Computed properties of Cd4SiBr4 (P-43m)

Cd4SiBr4 was modelled from Ca4SiBr4 (P-43m; itself a randomly generated crystal) by replacing Ca by Cd.

Our DFT code relaxed the cell in PBEsol, with our DFT code's soft PAW datasets, plane waves to 420 eV, Gaussian smearing of 0.02 eV. That geometry also served for the hybrid HSE06@PBE (GPAW). A copy was also relaxed with the machine-learned potential PET-OMat-S.

Computing times, on virtual CPUs of a shared Intel Xeon (Granite Rapids) server
Method | k-points | One run
PBEsol (our DFT code) | 4×4×4 | not given
TASK (GPAW) | 4×4×4 | 2.2 min on 2 CPUs
HSE06@PBE (GPAW) | 2×2×2 | 46 s on 2 CPUs
PET-OMat-S | n/a | under 1 s on 1 CPU
One run is the wall time to compute the 9-atom cell from scratch, at fixed geometry with those k-points, plus any analysis of its bands, orbitals and charges, which differs between methods.

A machine-learned potential finds that this structure, once disturbed, distorts and gains at least 158 meV per atom. The formation energy's elemental references include the Br2 molecule.

Band gap (eV): PBEsol gives 0.40, HSE06@PBE gives 1.36
Formation energy (eV/atom): PBEsol gives −0.372, PET-OMat-S gives −0.434
Volume per atom (Å³): PBEsol gives 30.21, PET-OMat-S gives 32.23
Harmonic-mean electron mass (m_e): PBEsol gives 0.099
Harmonic-mean hole mass (m_e): PBEsol gives 0.68
Highest TO phonon at Γ (cm⁻¹): PBEsol gives 281, PET-OMat-S gives 271

In PBEsol the gap is direct; the valence edge is mainly Br p; the conduction edge is mainly Cd s and Si s. TASK in the program GPAW disagrees on the band gap, giving 2.02 eV. mBJ in the program VASP has no result, as it failed a test of convergence.

At 0 K, PBEsol finds it unstable, with imaginary vibration at the zone centre (down to 87i cm⁻¹).

The crystal is cubic (P-43m). Its primitive cell in POSCAR format:
Cd4SiBr4
1.0
6.4784 0 0
0 6.4784 0
0 0 6.4784
Si Cd Br
1 4 4
Direct
0.5 0.5 0.5
0.2682 0.7318 0.2682
0.7318 0.2682 0.2682
0.7318 0.7318 0.7318
0.2682 0.2682 0.7318
0 0 0
0 0.5 0
0.5 0 0
0 0 0.5

Cd has 4 Br at 2.88 to 3.01 and 1 Si at 2.60 Å.